Relaxed structures: Pm-3m KMgF3(100) on Fm-3m SrF2(110)

3 cells of KMgF3(100) on 2 of SrF2(110), with [010] along [1-10]; the film is strained by +3.4% and −2.5% in the plane and +0.0% along its normal. The learned potential PET-MAD placed the film on the substrate, for up to three pairs of terminations. DFT then relaxed up to 6 Å on each side of the interface, with the rest of the substrate held and the rest of the film rigid, and the same atoms of each slab alone.

The interface (81 F, 15 K, 15 Mg and 18 Sr atoms), relaxed in r2SCAN+rVV10:
129
Lattice="4.0827 0 0 0 11.5477 0 0 0 50.4" pbc="T T F"
F 2.042 1.354 7.081
F 2.042 4.419 7.073
F 2.042 7.128 7.081
F 2.042 10.193 7.073
Sr 0 0 7.209
Sr 0 5.774 7.209
Sr 2.04 2.887 9.033
Sr 2.04 8.661 9.033
F 0.001 1.447 9.121
F 0.001 4.326 9.119
F 0.001 7.221 9.121
F 0.001 10.1 9.119
F 2.042 1.446 11.123
F 2.042 4.326 11.122
F 2.042 7.22 11.123
F 2.042 10.1 11.122
Sr 4.082 0 11.157
Sr 4.082 5.774 11.157
F 0 1.444 13.179
Sr 2.041 2.887 13.179
F 0 4.33 13.179
F 0 7.217 13.179
Sr 2.041 8.661 13.179
F 0 10.104 13.179
Sr 0 0 15.22
F 2.041 1.444 15.22
F 2.041 4.33 15.22
Sr 0 5.774 15.22
F 2.041 7.217 15.22
F 2.041 10.104 15.22
F 0 1.444 17.261
Sr 2.041 2.887 17.261
F 0 4.33 17.261
F 0 7.217 17.261
Sr 2.041 8.661 17.261
F 0 10.104 17.261
F 2.041 1.35 19.201
F 2.041 4.411 19.206
Sr 4.082 5.848 19.307
Sr 0 11.461 19.309
F 2.041 7.277 19.406
F 2.042 10.032 19.406
Sr 2.04 2.874 21.105
F 0 1.458 21.197
F 4.082 4.291 21.191
F 4.082 7.171 21.514
F 0 10.125 21.511
Sr 2.04 8.648 21.612
F 2.042 1.623 23.154
F 2.04 4.113 23.156
Sr 0 0.307 23.364
Sr 4.081 5.431 23.358
F 2.04 6.893 23.578
F 2.041 10.382 23.575
F 4.081 2.856 24.83
Mg 2.04 2.861 24.948
F 2.038 0.917 25.493
F 2.041 4.798 25.5
F 4.082 6.646 25.516
F 4.081 10.618 25.514
Mg 2.04 6.764 25.591
Mg 2.039 10.499 25.588
F 2.04 8.632 25.771
F 2.043 2.853 27.387
K 0.001 0.999 27.46
K 0 4.706 27.459
F 2.041 6.643 27.528
F 2.042 10.616 27.527
K 0 8.629 27.554
F 0.001 2.851 29.435
Mg 2.043 2.852 29.424
F 2.042 0.939 29.478
F 2.041 4.766 29.478
F 0 6.694 29.48
Mg 2.041 6.688 29.486
F 2.042 8.626 29.462
F 0.001 10.556 29.479
Mg 2.043 10.564 29.486
K 0.001 0.927 31.451
F 2.043 2.851 31.451
K 0.001 4.776 31.451
F 2.043 6.701 31.451
K 0.001 8.625 31.451
F 2.043 10.55 31.451
F 2.043 0.927 33.426
F 0.001 2.851 33.426
Mg 2.043 2.851 33.426
F 2.043 4.776 33.426
F 0.001 6.701 33.426
Mg 2.043 6.701 33.426
F 2.043 8.625 33.426
F 0.001 10.55 33.426
Mg 2.043 10.55 33.426
K 0.001 0.927 35.401
F 2.043 2.851 35.401
K 0.001 4.776 35.401
F 2.043 6.701 35.401
K 0.001 8.625 35.401
F 2.043 10.55 35.401
F 2.043 0.927 37.377
F 0.001 2.851 37.377
Mg 2.043 2.851 37.377
F 2.043 4.776 37.377
F 0.001 6.701 37.377
Mg 2.043 6.701 37.377
F 2.043 8.625 37.377
F 0.001 10.55 37.377
Mg 2.043 10.55 37.377
K 4.08 0.922 39.349
K 4.08 4.772 39.349
K 4.08 8.621 39.349
F 2.041 2.851 39.361
F 2.041 6.7 39.361
F 2.041 10.55 39.361
F 2.04 0.927 41.333
F 4.082 2.852 41.336
F 2.04 4.776 41.333
F 4.082 6.702 41.336
F 2.04 8.625 41.333
F 4.082 10.551 41.336
Mg 2.041 2.851 41.35
Mg 2.041 6.7 41.35
Mg 2.041 10.549 41.35
K 0.002 0.927 43.252
F 2.041 2.853 43.324
K 0.002 4.776 43.252
F 2.041 6.702 43.324
K 0.002 8.625 43.252
F 2.041 10.551 43.324

The strained slab of Pm-3m KMgF3(100) alone (45 F, 15 K and 15 Mg atoms), relaxed in r2SCAN+rVV10:
75
Lattice="4.0827 0 0 0 11.5477 0 0 0 32" pbc="T T F"
F 2.038 0.922 7.019
F 2.039 4.767 7.02
F 2.038 8.619 7.026
F 0.001 2.844 7.17
Mg 2.042 2.844 7.213
F 0 6.692 7.171
Mg 2.042 6.693 7.215
F 0 10.544 7.171
Mg 2.042 10.545 7.215
K 0.002 0.923 9.103
K 0 4.764 9.101
K 0.004 8.617 9.098
F 2.041 2.844 9.151
F 2.042 6.69 9.151
F 2.042 10.546 9.152
F 2.041 0.92 11.123
F 0.002 2.844 11.126
Mg 2.044 2.845 11.133
F 2.041 4.769 11.123
F 0.002 6.694 11.125
Mg 2.044 6.694 11.131
F 2.041 8.618 11.119
F 0.002 10.543 11.125
Mg 2.044 10.543 11.131
K 0.003 0.919 13.107
F 2.044 2.844 13.107
K 0.003 4.768 13.107
F 2.044 6.693 13.107
K 0.003 8.618 13.107
F 2.044 10.542 13.107
F 2.044 0.919 15.083
F 0.003 2.844 15.083
Mg 2.044 2.844 15.083
F 2.044 4.768 15.083
F 0.003 6.693 15.083
Mg 2.044 6.693 15.083
F 2.044 8.618 15.083
F 0.003 10.542 15.083
Mg 2.044 10.542 15.083
K 0.003 0.919 17.058
F 2.044 2.844 17.058
K 0.003 4.768 17.058
F 2.044 6.693 17.058
K 0.003 8.618 17.058
F 2.044 10.542 17.058
F 2.044 0.919 19.033
F 0.003 2.844 19.033
Mg 2.044 2.844 19.033
F 2.044 4.768 19.033
F 0.003 6.693 19.033
Mg 2.044 6.693 19.033
F 2.044 8.618 19.033
F 0.003 10.542 19.033
Mg 2.044 10.542 19.033
K 4.082 0.915 21.005
F 2.042 2.844 21.017
K 4.082 4.764 21.005
F 2.042 6.693 21.017
K 4.082 8.613 21.005
F 2.042 10.542 21.017
F 2.041 0.919 22.99
F 0 2.845 22.992
Mg 2.042 2.843 23.007
F 2.041 4.768 22.99
F 0 6.694 22.992
Mg 2.042 6.693 23.007
F 2.041 8.618 22.99
F 0 10.543 22.992
Mg 2.042 10.542 23.007
K 0.003 0.919 24.909
K 0.003 4.769 24.909
K 0.003 8.618 24.909
F 2.042 2.845 24.981
F 2.042 6.694 24.981
F 2.042 10.544 24.981

The interface (81 F, 15 K, 15 Mg and 18 Sr atoms), relaxed in r2SCAN+rVV10:
129
Lattice="4.0827 0 0 0 11.5477 0 0 0 50.4" pbc="T T F"
F 2.042 1.354 6.879
F 2.042 4.419 6.872
F 2.042 7.128 6.879
F 2.042 10.193 6.872
Sr 0 0 7.007
Sr 0 5.774 7.007
Sr 2.04 2.887 8.831
Sr 2.04 8.661 8.831
F 0.001 1.447 8.919
F 0.001 4.326 8.917
F 0.001 7.221 8.919
F 0.001 10.1 8.917
F 2.042 1.446 10.921
F 2.042 4.326 10.92
F 2.042 7.22 10.921
F 2.042 10.1 10.92
Sr 4.082 0 10.956
Sr 4.082 5.774 10.956
F 0 1.444 12.977
Sr 2.041 2.887 12.977
F 0 4.33 12.977
F 0 7.217 12.977
Sr 2.041 8.661 12.977
F 0 10.104 12.977
Sr 0 0 15.018
F 2.041 1.444 15.018
F 2.041 4.33 15.018
Sr 0 5.774 15.018
F 2.041 7.217 15.018
F 2.041 10.104 15.018
F 0 1.444 17.06
Sr 2.041 2.887 17.06
F 0 4.33 17.06
F 0 7.217 17.06
Sr 2.041 8.661 17.06
F 0 10.104 17.06
F 2.042 1.431 19.092
F 2.042 4.338 19.093
Sr 0 5.791 19.086
F 2.042 7.228 19.118
F 2.042 10.088 19.119
Sr 0 11.526 19.085
F 0.001 1.456 21.096
Sr 2.042 2.884 21.134
F 0.001 4.311 21.098
F 0 7.207 21.145
F 0.001 10.101 21.14
Sr 2.042 8.654 21.235
Sr 0.002 0.068 23.069
Sr 0 5.691 23.077
F 2.043 1.446 23.155
F 2.042 4.312 23.163
F 2.042 7.084 23.186
F 2.043 10.222 23.18
K 2.03 2.859 25.398
F 0.004 0.72 25.476
F 0.003 4.986 25.48
F 0.002 8.614 25.686
K 2.043 6.846 25.76
K 2.047 10.388 25.751
F 0.002 2.848 27.35
Mg 0.002 0.923 27.482
F 2.044 0.934 27.494
Mg 0.002 4.773 27.486
F 2.043 4.762 27.498
F 0.002 6.691 27.647
Mg 0.002 8.621 27.63
F 0.002 10.551 27.637
F 2.044 8.621 27.684
F 0.003 0.981 29.501
K 2.045 2.845 29.498
F 0.002 4.712 29.503
K 2.046 6.668 29.562
F 0.002 8.623 29.575
K 2.046 10.574 29.558
Mg 0.003 0.923 31.515
F 2.044 0.923 31.515
F 0.003 2.847 31.515
Mg 0.003 4.772 31.515
F 2.044 4.772 31.515
F 0.003 6.697 31.515
Mg 0.003 8.621 31.515
F 2.044 8.621 31.515
F 0.003 10.546 31.515
F 0.003 0.923 33.49
K 2.044 2.847 33.49
F 0.003 4.772 33.49
K 2.044 6.697 33.49
F 0.003 8.621 33.49
K 2.044 10.546 33.49
Mg 0.003 0.923 35.465
F 2.044 0.923 35.465
F 0.003 2.847 35.465
Mg 0.003 4.772 35.465
F 2.044 4.772 35.465
F 0.003 6.697 35.465
Mg 0.003 8.621 35.465
F 2.044 8.621 35.465
F 0.003 10.546 35.465
F 0.003 0.923 37.44
K 2.044 2.847 37.44
F 0.003 4.772 37.44
K 2.044 6.697 37.44
F 0.003 8.621 37.44
K 2.044 10.546 37.44
Mg 0.002 0.924 39.417
F 2.043 0.923 39.422
F 0.001 2.849 39.426
Mg 0.002 4.774 39.417
F 2.043 4.772 39.422
F 0.001 6.698 39.426
Mg 0.002 8.623 39.417
F 2.043 8.621 39.422
F 0.001 10.547 39.426
F 0.002 0.923 41.396
K 2.041 2.846 41.44
F 0.002 4.772 41.396
K 2.041 6.695 41.44
F 0.002 8.621 41.396
K 2.041 10.544 41.44
Mg 0.001 0.923 43.331
Mg 0.001 4.772 43.331
Mg 0.001 8.622 43.331
F 2.043 0.924 43.366
F 2.043 4.773 43.366
F 2.043 8.622 43.366
F 4.079 2.847 43.529
F 4.079 6.697 43.529
F 4.079 10.546 43.529

The strained slab of Pm-3m KMgF3(100) alone (45 F, 15 K and 15 Mg atoms), relaxed in r2SCAN+rVV10:
75
Lattice="4.0827 0 0 0 11.5477 0 0 0 32" pbc="T T F"
F 0.002 0.922 7.02
F 0.002 4.771 7.02
F 0.002 8.621 7.02
K 2.045 2.846 7.098
K 2.045 6.695 7.098
K 2.045 10.545 7.098
Mg 0.003 0.922 8.989
F 2.044 0.922 9.009
F 0.002 2.847 9.017
Mg 0.003 4.771 8.989
F 2.044 4.771 9.009
F 0.002 6.696 9.017
Mg 0.003 8.62 8.989
F 2.044 8.62 9.009
F 0.002 10.545 9.017
F 0.003 0.922 10.984
K 2.045 2.846 10.995
F 0.003 4.771 10.984
K 2.045 6.695 10.995
F 0.003 8.62 10.984
K 2.045 10.544 10.995
Mg 0.004 0.922 12.967
F 2.045 0.922 12.967
F 0.004 2.847 12.967
Mg 0.004 4.771 12.967
F 2.045 4.771 12.967
F 0.004 6.696 12.967
Mg 0.004 8.62 12.967
F 2.045 8.62 12.967
F 0.004 10.545 12.967
F 0.004 0.922 14.943
K 2.045 2.847 14.943
F 0.004 4.771 14.943
K 2.045 6.696 14.943
F 0.004 8.62 14.943
K 2.045 10.545 14.943
Mg 0.004 0.922 16.918
F 2.045 0.922 16.918
F 0.004 2.847 16.918
Mg 0.004 4.771 16.918
F 2.045 4.771 16.918
F 0.004 6.696 16.918
Mg 0.004 8.62 16.918
F 2.045 8.62 16.918
F 0.004 10.545 16.918
F 0.004 0.922 18.893
K 2.045 2.847 18.893
F 0.004 4.771 18.893
K 2.045 6.696 18.893
F 0.004 8.62 18.893
K 2.045 10.545 18.893
Mg 0.004 0.924 20.869
F 2.045 0.922 20.875
F 0.002 2.848 20.879
Mg 0.004 4.773 20.869
F 2.045 4.771 20.875
F 0.002 6.697 20.879
Mg 0.004 8.622 20.869
F 2.045 8.62 20.875
F 0.002 10.547 20.879
F 0.003 0.922 22.849
F 0.003 4.771 22.849
F 0.003 8.62 22.849
K 2.042 2.845 22.893
K 2.042 6.694 22.893
K 2.042 10.544 22.893
Mg 0.002 0.922 24.784
F 2.044 0.923 24.819
Mg 0.002 4.771 24.784
F 2.044 4.772 24.819
Mg 0.002 8.621 24.784
F 2.044 8.621 24.819
F 4.08 2.847 24.982
F 4.08 6.696 24.982
F 4.08 10.545 24.982
